Relaxed structures: Fm-3m BaO(100) on Fm-3m RbH(100)

9 cells of BaO(100) on 8 of RbH(100), with [01-1] along [001]; the film is strained by +1.9% and +1.9% in the plane and −0.9% along its normal. The learned potential PET-MAD placed the film on the substrate, for up to three pairs of terminations. DFT then relaxed up to 6 Å on each side of the interface, with the rest of the substrate held and the rest of the film rigid, and the same atoms of each slab alone.

The interface (63 Ba, 56 H, 63 O and 56 Rb atoms), relaxed in r2SCAN+rVV10:
238
Lattice="8.4297 8.4297 0 -8.4297 8.4297 0 0 0 51.2" pbc="T T F"
Rb -0.001 4.213 6.896
Rb 4.214 4.214 6.896
Rb -4.216 8.428 6.896
Rb -0.001 8.428 6.896
Rb 4.214 8.428 6.896
Rb 8.428 8.428 6.896
Rb -0.001 12.643 6.896
Rb 4.214 12.643 6.896
H 2.102 2.103 6.97
H -2.113 6.318 6.97
H 2.102 6.318 6.97
H 6.317 6.318 6.97
H -2.113 10.533 6.97
H 2.102 10.533 6.97
H 6.317 10.533 6.97
H 2.102 14.748 6.97
H -0.002 0.002 9.861
Rb -2.098 2.116 9.876
Rb 2.117 2.116 9.876
H -4.217 4.217 9.861
H -0.002 4.217 9.861
H 4.213 4.217 9.861
Rb -6.313 6.331 9.876
Rb -2.098 6.331 9.876
Rb 2.117 6.33 9.876
Rb 6.332 6.331 9.876
H -4.217 8.431 9.861
H -0.002 8.431 9.861
H 4.213 8.431 9.861
Rb -2.098 10.545 9.876
Rb 2.117 10.545 9.876
H -0.002 12.646 9.861
Rb 0 0 12.856
H -2.107 2.107 12.856
H 2.107 2.107 12.856
Rb -4.215 4.215 12.856
Rb 0 4.215 12.856
Rb 4.215 4.215 12.856
H -6.322 6.322 12.856
H -2.107 6.322 12.856
H 2.107 6.322 12.856
H 6.322 6.322 12.856
Rb -4.215 8.43 12.856
Rb 0 8.43 12.856
Rb 4.215 8.43 12.856
H -2.107 10.537 12.856
H 2.107 10.537 12.856
Rb 0 12.645 12.856
H 0 0 15.836
Rb -2.107 2.107 15.836
Rb 2.107 2.107 15.836
H -4.215 4.215 15.836
H 0 4.215 15.836
H 4.215 4.215 15.836
Rb -6.322 6.322 15.836
Rb -2.107 6.322 15.836
Rb 2.107 6.322 15.836
Rb 6.322 6.322 15.836
H -4.215 8.43 15.836
H 0 8.43 15.836
H 4.215 8.43 15.836
Rb -2.107 10.537 15.836
Rb 2.107 10.537 15.836
H 0 12.645 15.836
Rb 0 0 18.817
H -2.107 2.107 18.817
H 2.107 2.107 18.817
Rb -4.215 4.215 18.817
Rb 0 4.215 18.817
Rb 4.215 4.215 18.817
H -6.322 6.322 18.817
H -2.107 6.322 18.817
H 2.107 6.322 18.817
H 6.322 6.322 18.817
Rb -4.215 8.43 18.817
Rb 0 8.43 18.817
Rb 4.215 8.43 18.817
H -2.107 10.537 18.817
H 2.107 10.537 18.817
Rb 0 12.645 18.817
Rb -2.127 2.132 21.726
H 0.016 8.424 21.737
Rb -2.124 14.703 21.745
H -4.198 4.201 21.802
H 0.007 4.158 21.805
H 4.206 4.229 21.805
Rb -6.278 6.288 21.76
Rb 2.076 6.347 21.805
Rb -2.077 6.364 21.811
H -4.255 8.422 21.79
H 4.267 8.425 21.8
H 8.429 8.428 21.771
Rb -2.076 10.508 21.818
Rb 2.068 10.519 21.808
Rb -6.269 10.554 21.751
H 0.011 12.695 21.791
Rb 8.412 8.436 24.533
Rb 0.008 4.056 24.729
Rb -4.17 4.185 24.727
H -2.073 6.378 24.686
H 2.068 6.35 24.72
Rb 4.359 8.43 24.699
H -2.068 10.499 24.663
H 2.06 10.526 24.695
H -2.118 2.119 24.775
Rb 4.183 4.259 24.757
H -6.263 6.284 24.782
Rb -4.336 8.425 24.793
H -6.271 10.551 24.772
Rb 0.018 12.783 24.78
H -2.122 14.708 24.776
Rb 0.034 8.415 24.891
Ba -2.573 2.669 27.928
Ba -5.42 5.563 27.944
Ba -5.429 11.107 27.946
Ba -2.565 13.968 27.928
Ba 0.22 5.55 27.993
O 0.197 8.259 28.035
Ba 3.008 8.326 28.014
Ba -2.56 8.372 27.983
Ba 0.274 11.1 27.988
O 0.21 13.797 28.049
O 0.193 2.636 28.074
O -2.632 5.339 28.114
O 3.084 5.362 28.095
O 5.796 8.244 28.076
Ba -8.197 8.341 28.053
O -5.364 8.251 28.056
O -2.657 11.046 28.143
O 3.052 11.039 28.129
O -2.571 2.667 30.643
O -5.423 5.532 30.601
Ba -2.606 5.494 30.642
O 0.228 5.528 30.568
Ba 3.059 5.481 30.648
O -8.2 8.311 30.569
O -2.57 8.309 30.586
O 3.011 8.301 30.588
O -5.43 11.102 30.628
O 0.236 11.107 30.588
O -2.567 13.955 30.616
Ba 0.211 2.725 30.665
Ba -5.366 8.329 30.667
Ba 0.218 8.325 30.68
Ba 5.825 8.318 30.665
Ba -2.596 11.158 30.655
Ba 3.068 11.157 30.662
Ba 0.221 13.914 30.655
Ba -2.587 2.688 33.401
O 0.223 2.688 33.401
Ba -5.397 5.498 33.401
O -2.587 5.498 33.401
Ba 0.223 5.498 33.401
O 3.033 5.498 33.401
Ba -8.207 8.308 33.401
O -5.397 8.308 33.401
Ba -2.587 8.308 33.401
O 0.223 8.308 33.401
Ba 3.033 8.308 33.401
O 5.843 8.308 33.401
Ba -5.397 11.118 33.401
O -2.587 11.118 33.401
Ba 0.223 11.118 33.401
O 3.033 11.118 33.401
Ba -2.587 13.928 33.401
O 0.223 13.928 33.401
O -2.587 2.688 36.133
Ba 0.223 2.688 36.133
O -5.397 5.498 36.133
Ba -2.587 5.498 36.133
O 0.223 5.498 36.133
Ba 3.033 5.498 36.133
O -8.207 8.308 36.133
Ba -5.397 8.308 36.133
O -2.587 8.308 36.133
Ba 0.223 8.308 36.133
O 3.033 8.308 36.133
Ba 5.843 8.308 36.133
O -5.397 11.118 36.133
Ba -2.587 11.118 36.133
O 0.223 11.118 36.133
Ba 3.033 11.118 36.133
O -2.587 13.928 36.133
Ba 0.223 13.928 36.133
Ba -2.587 2.688 38.865
O 0.223 2.688 38.865
Ba -5.397 5.498 38.865
O -2.587 5.498 38.865
Ba 0.223 5.498 38.865
O 3.033 5.498 38.865
Ba -8.207 8.308 38.865
O -5.397 8.308 38.865
Ba -2.587 8.308 38.865
O 0.223 8.308 38.865
Ba 3.033 8.308 38.865
O 5.843 8.308 38.865
Ba -5.397 11.118 38.865
O -2.587 11.118 38.865
Ba 0.223 11.118 38.865
O 3.033 11.118 38.865
Ba -2.587 13.928 38.865
O 0.223 13.928 38.865
Ba 0.226 2.691 41.613
Ba -2.583 5.501 41.613
Ba 3.036 5.501 41.613
Ba -5.393 8.311 41.613
Ba 0.226 8.311 41.613
Ba 5.846 8.311 41.613
Ba -2.583 11.121 41.613
Ba 3.036 11.121 41.613
Ba 0.226 13.931 41.613
O -2.602 2.684 41.669
O -5.412 5.494 41.669
O 0.208 5.494 41.669
O -8.222 8.304 41.669
O -2.602 8.304 41.669
O 3.018 8.304 41.669
O -5.412 11.114 41.669
O 0.208 11.114 41.669
O -2.602 13.924 41.669
O 0.217 2.669 44.179
O -2.593 5.479 44.179
O 3.027 5.479 44.179
O -5.403 8.289 44.179
O 0.217 8.289 44.179
O 5.837 8.289 44.179
O -2.593 11.099 44.179
O 3.027 11.099 44.179
O 0.217 13.909 44.179
Ba -2.589 2.685 44.3
Ba -5.399 5.495 44.3
Ba 0.221 5.495 44.3
Ba -8.209 8.305 44.3
Ba -2.589 8.305 44.3
Ba 3.031 8.305 44.3
Ba -5.399 11.115 44.3
Ba 0.221 11.115 44.3
Ba -2.589 13.925 44.3

The strained slab of Fm-3m BaO(100) alone (63 Ba and 63 O atoms), relaxed in r2SCAN+rVV10:
126
Lattice="8.4297 8.4297 0 -8.4297 8.4297 0 0 0 30.24" pbc="T T F"
Ba -2.591 2.663 6.963
Ba -5.393 5.473 6.962
Ba 0.229 5.47 6.962
Ba -8.214 8.28 6.963
Ba -2.589 8.281 6.963
Ba 3.028 8.283 6.963
Ba -5.399 11.085 6.963
Ba 0.22 11.093 6.963
Ba -2.587 13.9 6.963
O 0.201 2.693 7.085
O -2.619 5.504 7.084
O 2.998 5.506 7.084
O -5.417 8.314 7.085
O 0.201 8.316 7.084
O 5.819 8.315 7.084
O -2.612 11.124 7.084
O 3.009 11.127 7.084
O 0.188 13.937 7.084
O -2.587 2.683 9.575
Ba 0.222 2.677 9.649
O -5.397 5.494 9.576
Ba -2.586 5.487 9.647
O 0.222 5.493 9.575
Ba 3.032 5.487 9.648
O -8.207 8.302 9.576
Ba -5.399 8.295 9.649
O -2.585 8.303 9.575
Ba 0.22 8.298 9.647
O 3.034 8.303 9.576
Ba 5.838 8.298 9.648
O -5.397 11.111 9.577
Ba -2.59 11.108 9.649
O 0.224 11.114 9.575
Ba 3.03 11.109 9.649
O -2.59 13.921 9.575
Ba 0.22 13.918 9.648
Ba -2.583 2.693 12.393
O 0.227 2.693 12.393
Ba -5.393 5.503 12.393
O -2.583 5.503 12.393
Ba 0.227 5.503 12.393
O 3.037 5.503 12.393
Ba -8.202 8.313 12.393
O -5.393 8.313 12.393
Ba -2.583 8.313 12.393
O 0.227 8.313 12.393
Ba 3.037 8.313 12.393
O 5.847 8.313 12.393
Ba -5.393 11.123 12.393
O -2.583 11.123 12.393
Ba 0.227 11.123 12.393
O 3.037 11.123 12.393
Ba -2.583 13.933 12.393
O 0.227 13.933 12.393
O -2.583 2.693 15.125
Ba 0.227 2.693 15.125
O -5.393 5.503 15.125
Ba -2.583 5.503 15.125
O 0.227 5.503 15.125
Ba 3.037 5.503 15.125
O -8.202 8.313 15.125
Ba -5.393 8.313 15.125
O -2.583 8.313 15.125
Ba 0.227 8.313 15.125
O 3.037 8.313 15.125
Ba 5.847 8.313 15.125
O -5.393 11.123 15.125
Ba -2.583 11.123 15.125
O 0.227 11.123 15.125
Ba 3.037 11.123 15.125
O -2.583 13.933 15.125
Ba 0.227 13.933 15.125
Ba -2.583 2.693 17.857
O 0.227 2.693 17.857
Ba -5.393 5.503 17.857
O -2.583 5.503 17.857
Ba 0.227 5.503 17.857
O 3.037 5.503 17.857
Ba -8.202 8.313 17.857
O -5.393 8.313 17.857
Ba -2.583 8.313 17.857
O 0.227 8.313 17.857
Ba 3.037 8.313 17.857
O 5.847 8.313 17.857
Ba -5.393 11.123 17.857
O -2.583 11.123 17.857
Ba 0.227 11.123 17.857
O 3.037 11.123 17.857
Ba -2.583 13.933 17.857
O 0.227 13.933 17.857
Ba 0.231 2.697 20.605
Ba -2.579 5.507 20.605
Ba 3.04 5.507 20.605
Ba -5.389 8.316 20.605
Ba 0.23 8.316 20.605
Ba 5.85 8.316 20.605
Ba -2.579 11.126 20.605
Ba 3.04 11.126 20.605
Ba 0.231 13.936 20.605
O -2.598 2.689 20.661
O -5.408 5.499 20.661
O 0.212 5.499 20.661
O -8.217 8.309 20.661
O -2.598 8.309 20.661
O 3.022 8.309 20.661
O -5.408 11.119 20.661
O 0.212 11.119 20.661
O -2.598 13.929 20.661
O 0.221 2.674 23.171
O -2.588 5.484 23.171
O 3.031 5.484 23.171
O -5.398 8.294 23.171
O 0.221 8.294 23.171
O 5.841 8.294 23.171
O -2.588 11.104 23.171
O 3.031 11.104 23.171
O 0.221 13.914 23.171
Ba -2.585 2.691 23.292
Ba -5.395 5.5 23.292
Ba 0.225 5.5 23.292
Ba -8.204 8.31 23.292
Ba -2.585 8.31 23.292
Ba 3.035 8.31 23.292
Ba -5.395 11.12 23.292
Ba 0.225 11.12 23.292
Ba -2.585 13.93 23.292
